Relaxed structures: I41/amd TaBO4(110) on P212121 BaGeO3(001)

2 cells of TaBO4(110) on 2 of BaGeO3(001), with [001] along [010]; the film is strained by +4.7% and +3.9% in the plane and −4.1% along its normal. The learned potential PET-MAD placed the film on the substrate, for up to three pairs of terminations. DFT then relaxed up to 6 Å on each side of the interface, with the rest of the substrate held and the rest of the film rigid, and the same atoms of each slab alone.

The interface (16 B, 12 Ba, 12 Ge, 100 O and 16 Ta atoms), relaxed in r2SCAN+rVV10:
156
Lattice="0 5.7 0 -9.1875 0 0 0 0 50.4" pbc="T T F"
O -8.109 5.239 7.606
O -3.515 5.239 7.606
Ba -5.884 1.008 8.009
Ba -1.291 1.008 8.009
O -8.113 2.298 8.537
O -3.519 2.298 8.537
Ge -8.403 3.985 8.721
Ge -3.809 3.985 8.721
O -5.606 4.011 9.06
O -1.013 4.011 9.06
O -7.906 4.425 10.421
O -3.312 4.425 10.421
Ge -6.128 4.561 10.689
Ge -1.535 4.561 10.689
O -5.834 0.567 10.773
O -1.24 0.567 10.773
Ba -8.19 1.796 11.494
Ba -3.597 1.796 11.494
O -5.782 3.496 11.993
O -1.189 3.496 11.993
O -8.018 0.644 13.867
O -3.424 0.644 13.867
Ba -5.633 4.665 14.344
Ba -1.04 4.665 14.344
O -7.992 3.449 14.998
O -3.398 3.449 14.998
Ge -7.7 1.754 15.147
Ge -3.106 1.754 15.147
O -5.915 1.648 15.464
O -1.322 1.648 15.464
O -8.212 1.202 16.789
O -3.618 1.202 16.789
Ge -5.403 1.097 17.107
Ge -0.809 1.097 17.107
O -5.695 5.101 17.255
O -1.101 5.101 17.255
Ba -7.93 3.885 17.91
Ba -3.337 3.885 17.91
O -5.721 2.206 18.386
O -1.127 2.206 18.386
O -3.337 4.872 20.331
O -8.257 4.954 20.34
Ba -5.87 0.924 20.688
Ba -1.279 0.967 20.76
O -8.09 2.167 21.404
O -3.512 2.095 21.507
Ge -8.443 3.838 21.632
Ge -3.785 3.792 21.596
O -5.572 3.923 21.762
O -0.987 3.755 22.178
O -7.853 4.38 23.242
O -5.791 0.493 23.252
O -3.315 4.366 23.269
Ge -6.044 4.492 23.434
O -1.215 0.562 23.574
Ge -1.584 4.596 23.633
Ba -8.078 1.713 24.201
Ba -3.777 1.54 24.362
O -5.654 3.325 24.605
O -1.286 3.651 25.118
O -6.221 0.457 25.82
O -2.527 5.449 26.293
O -1.084 1.75 26.517
O -7.48 2.76 26.674
B -1.539 0.528 26.814
Ta -1.796 3.604 27.04
Ta -6.479 1.091 27.428
B -6.785 3.618 27.428
O -3.144 2.314 27.569
O -0.813 5.398 27.717
O -5.648 2.961 27.929
O -7.227 4.85 27.897
O -4.902 0.602 28.468
O -0.422 3.305 28.522
O -8.095 1.29 28.577
O -3.278 4.367 28.58
Ta -4.106 2.576 29.247
B -8.847 2.326 29.286
Ta -8.805 5.168 29.309
B -4.086 5.345 29.257
O -3.311 0.667 30.004
O -0.465 1.358 30.046
O -7.985 3.368 30.016
O -4.962 4.326 30.051
O -5.695 2.012 30.587
O -2.662 2.867 30.616
O -1.076 4.82 30.616
O -7.293 5.662 30.622
B -6.475 0.994 31.384
Ta -1.882 0.992 31.385
Ta -6.476 3.842 31.385
B -1.881 3.844 31.384
O -7.264 2.002 32.154
O -1.095 2.837 32.158
O -2.671 4.851 32.154
O -5.689 5.687 32.158
O -0.373 0.576 32.715
O -3.394 1.412 32.712
O -4.967 3.426 32.715
O -7.988 4.262 32.712
Ta -8.771 2.42 33.487
B -4.179 2.419 33.486
B -8.773 5.269 33.486
Ta -4.178 5.27 33.487
O -7.97 0.574 34.255
O -4.979 1.413 34.256
O -3.376 3.424 34.255
O -0.385 4.263 34.256
O -1.079 1.999 34.821
O -7.274 2.838 34.818
O -5.673 4.849 34.821
O -2.68 5.688 34.818
Ta -6.476 0.992 35.59
B -1.881 0.994 35.589
B -6.475 3.844 35.589
Ta -1.882 3.842 35.59
O -2.671 2.002 36.359
O -5.689 2.837 36.363
O -7.264 4.851 36.359
O -1.095 5.687 36.363
O -4.967 0.576 36.92
O -7.988 1.412 36.916
O -0.373 3.426 36.92
O -3.394 4.262 36.916
B -8.773 2.419 37.691
Ta -4.178 2.42 37.692
Ta -8.771 5.27 37.692
B -4.179 5.269 37.691
O -3.377 0.567 38.456
O -0.384 1.42 38.457
O -7.97 3.417 38.456
O -4.978 4.27 38.457
O -7.273 0.004 39.019
O -5.675 1.983 39.019
O -2.679 2.854 39.019
O -1.082 4.833 39.019
B -6.475 0.994 39.769
Ta -1.882 0.994 39.797
Ta -6.476 3.844 39.797
B -1.881 3.844 39.769
O -7.299 1.989 40.55
O -2.706 4.838 40.55
O -1.056 2.848 40.551
O -5.649 5.698 40.551
O -0.525 0.504 41.172
O -3.238 1.485 41.171
O -5.119 3.355 41.172
O -7.832 4.335 41.171
Ta -8.771 2.42 41.797
Ta -4.177 5.27 41.797
B -4.179 2.422 42.063
B -8.773 5.272 42.063
O -8.252 0.782 42.766
O -4.697 1.207 42.765
O -3.659 3.632 42.766
O -0.103 4.057 42.765

The strained slab of I41/amd TaBO4(110) alone (16 B, 64 O and 16 Ta atoms), relaxed in r2SCAN+rVV10:
96
Lattice="0 5.7 0 -9.1875 0 0 0 0 30.24" pbc="T T F"
O -1.908 2.796 6.78
O -6.494 5.642 6.778
O -2.466 0.305 6.978
O -7.059 3.153 6.983
B -2.346 1.624 7.438
B -6.936 4.473 7.437
Ta -6.485 1.526 7.962
Ta -1.892 4.382 7.959
O -5.166 2.816 8.418
O -0.572 5.669 8.416
O -2.713 1.923 8.725
O -7.305 4.781 8.722
O -5.059 0.584 9.203
O -7.903 1.637 9.178
O -0.465 3.437 9.202
O -3.307 4.489 9.177
Ta -4.13 2.367 9.979
B -8.855 2.479 9.986
Ta -8.724 5.22 9.978
B -4.261 5.328 9.988
O -0.4 1.408 10.681
O -4.993 4.256 10.681
O -3.459 0.583 10.815
O -8.052 3.434 10.813
O -7.253 0.024 11.294
O -5.688 2.022 11.289
O -2.659 2.874 11.294
O -1.094 4.872 11.288
B -6.461 1.01 12.067
Ta -1.868 1.009 12.068
Ta -6.462 3.859 12.068
B -1.867 3.86 12.067
O -5.675 0.004 12.841
O -7.251 2.018 12.837
O -1.081 2.854 12.841
O -2.657 4.868 12.837
O -0.36 0.592 13.398
O -3.38 1.429 13.395
O -4.953 3.442 13.398
O -7.974 4.279 13.395
Ta -8.758 2.437 14.17
B -4.166 2.436 14.169
B -8.759 5.286 14.169
Ta -4.164 5.287 14.17
O -7.956 0.591 14.938
O -4.965 1.429 14.938
O -3.363 3.441 14.938
O -0.372 4.279 14.938
O -2.667 0.004 15.501
O -1.066 2.016 15.504
O -7.26 2.854 15.501
O -5.659 4.866 15.504
Ta -6.462 1.009 16.273
B -1.867 1.01 16.272
B -6.461 3.86 16.272
Ta -1.868 3.859 16.273
O -1.081 0.004 17.046
O -2.657 2.018 17.042
O -5.675 2.854 17.046
O -7.251 4.868 17.042
O -4.953 0.592 17.603
O -7.974 1.429 17.599
O -0.36 3.442 17.603
O -3.38 4.279 17.599
B -8.759 2.436 18.374
Ta -4.164 2.437 18.374
Ta -8.758 5.287 18.374
B -4.166 5.286 18.374
O -3.363 0.584 19.139
O -0.371 1.437 19.14
O -7.957 3.434 19.139
O -4.965 4.287 19.14
O -7.259 0.021 19.702
O -5.662 2 19.702
O -2.666 2.871 19.702
O -1.068 4.85 19.702
B -6.461 1.011 20.452
Ta -1.868 1.01 20.48
Ta -6.462 3.86 20.48
B -1.867 3.861 20.452
O -5.636 0.014 21.234
O -7.286 2.005 21.233
O -1.042 2.864 21.234
O -2.692 4.855 21.233
O -0.512 0.521 21.855
O -3.225 1.502 21.854
O -5.106 3.371 21.855
O -7.819 4.352 21.854
Ta -8.757 2.436 22.479
Ta -4.164 5.286 22.479
B -4.166 2.438 22.746
B -8.76 5.288 22.746
O -8.239 0.798 23.449
O -4.683 1.224 23.448
O -3.645 3.649 23.449
O -0.09 4.074 23.448
